Relaxed structures: Fd-3m Si(100) on Pnnm FeP2(101)

2 cells of Si(100) on 1 of FeP2(101), with [010] along [10-1]; the film is strained by +3.5% and +3.4% in the plane and −3.0% along its normal. The learned potential PET-MAD placed the film on the substrate, for up to three pairs of terminations. DFT then relaxed up to 6 Å on each side of the interface, with the rest of the substrate held and the rest of the film rigid, and the same atoms of each slab alone.

The interface (Fe20H4P40Si34), relaxed in r2SCAN+rVV10:
98
Lattice="5.6158 0 0 0 5.6211 0 0 0 60.48" pbc="T T F"
P 5.399 3.595 7.238
P 2.589 4.847 7.236
Fe 3.391 2.865 7.583
Fe 0.584 5.574 7.58
P 4.145 0.76 7.72
P 1.336 2.056 7.721
P 4.111 3.536 9.478
P 1.305 4.899 9.475
Fe 4.841 0.008 9.886
Fe 2.03 2.805 9.885
P 2.793 0.748 10.264
P 5.598 2.064 10.265
P 2.808 3.545 11.823
P 0 4.886 11.823
Fe 3.544 0 12.229
Fe 0.736 2.811 12.229
P 1.471 0.735 12.634
P 4.279 2.076 12.634
P 1.499 3.545 14.197
P 4.307 4.886 14.197
Fe 2.235 0 14.603
Fe 5.043 2.811 14.603
P 0.163 0.735 15.008
P 2.971 2.076 15.008
P 0.191 3.545 16.571
P 2.999 4.886 16.571
Fe 0.927 0 16.977
Fe 3.735 2.811 16.977
P 4.47 0.735 17.382
P 1.662 2.076 17.382
P 4.498 3.545 18.945
P 1.69 4.886 18.945
Fe 5.234 0 19.351
Fe 2.426 2.811 19.351
P 3.162 0.735 19.756
P 0.354 2.076 19.756
P 3.19 3.545 21.319
P 0.382 4.886 21.319
Fe 3.925 0 21.725
Fe 1.117 2.811 21.725
P 1.853 0.735 22.13
P 4.661 2.076 22.13
P 1.881 3.545 23.693
P 4.689 4.886 23.693
Fe 2.617 0 24.099
Fe 5.425 2.811 24.099
P 0.556 0.733 24.499
P 3.358 2.082 24.516
P 0.567 3.553 26.083
P 3.386 4.888 26.058
Fe 4.136 2.825 26.486
Fe 1.32 5.618 26.482
P 4.868 0.762 26.817
P 2.044 2.075 26.845
P 4.758 3.559 28.628
P 1.94 4.82 28.553
Fe 5.509 0.007 28.775
Fe 2.751 2.746 28.807
P 3.503 0.727 28.999
P 0.685 2.05 29.344
Si 5.42 0.544 30.955
Si 2.272 2.975 30.958
Si 1.04 4.567 32.241
Si 3.8 1.709 32.276
Si 2.466 0.274 33.616
Si 5.225 3.15 33.567
Si 1.036 1.719 34.884
Si 3.855 4.515 34.939
Si 5.251 0.309 36.235
Si 2.443 3.12 36.235
Si 3.847 1.715 37.553
Si 1.039 4.525 37.553
Si 2.443 0.309 38.87
Si 5.251 3.12 38.87
Si 1.039 1.715 40.187
Si 3.847 4.525 40.187
Si 5.251 0.309 41.505
Si 2.443 3.12 41.505
Si 3.847 1.715 42.822
Si 1.039 4.525 42.822
Si 2.443 0.309 44.14
Si 5.251 3.12 44.14
Si 1.039 1.715 45.457
Si 3.847 4.525 45.457
Si 5.251 0.309 46.775
Si 2.443 3.12 46.775
Si 3.85 1.717 48.09
Si 1.042 4.527 48.09
Si 2.462 0.297 49.409
Si 5.27 3.108 49.409
Si 1.062 1.701 50.729
Si 3.869 4.512 50.729
Si 5.057 0.51 51.986
Si 2.249 3.321 51.986
H 4.022 1.539 52.259
H 1.214 4.35 52.259
H 5.501 0.068 53.332
H 2.693 2.879 53.332

The strained slab of Fd-3m Si(100) alone (H4Si34), relaxed in r2SCAN+rVV10:
38
Lattice="5.6158 0 0 0 5.6211 0 0 0 35.84" pbc="T T F"
Si 3.054 3.755 6.868
Si 4.647 5.351 6.881
Si 3.851 1.746 7.818
Si 1.045 4.554 7.819
Si 2.386 0.402 9.189
Si 5.321 3.085 9.188
Si 3.854 4.554 10.463
Si 1.045 1.744 10.586
Si 5.257 0.338 11.852
Si 2.449 3.149 11.852
Si 3.853 1.744 13.17
Si 1.045 4.554 13.17
Si 2.449 0.338 14.487
Si 5.257 3.149 14.487
Si 1.045 1.744 15.805
Si 3.853 4.554 15.805
Si 5.257 0.338 17.122
Si 2.449 3.149 17.122
Si 3.853 1.744 18.439
Si 1.045 4.554 18.439
Si 2.449 0.338 19.757
Si 5.257 3.149 19.757
Si 1.045 1.744 21.074
Si 3.853 4.554 21.074
Si 5.257 0.338 22.392
Si 2.449 3.149 22.392
Si 3.856 1.746 23.707
Si 1.048 4.556 23.707
Si 2.468 0.326 25.026
Si 5.276 3.137 25.026
Si 1.067 1.73 26.346
Si 3.875 4.541 26.346
Si 5.063 0.539 27.603
Si 2.255 3.349 27.603
H 4.028 1.568 27.876
H 1.22 4.379 27.876
H 5.506 0.097 28.949
H 2.699 2.908 28.949
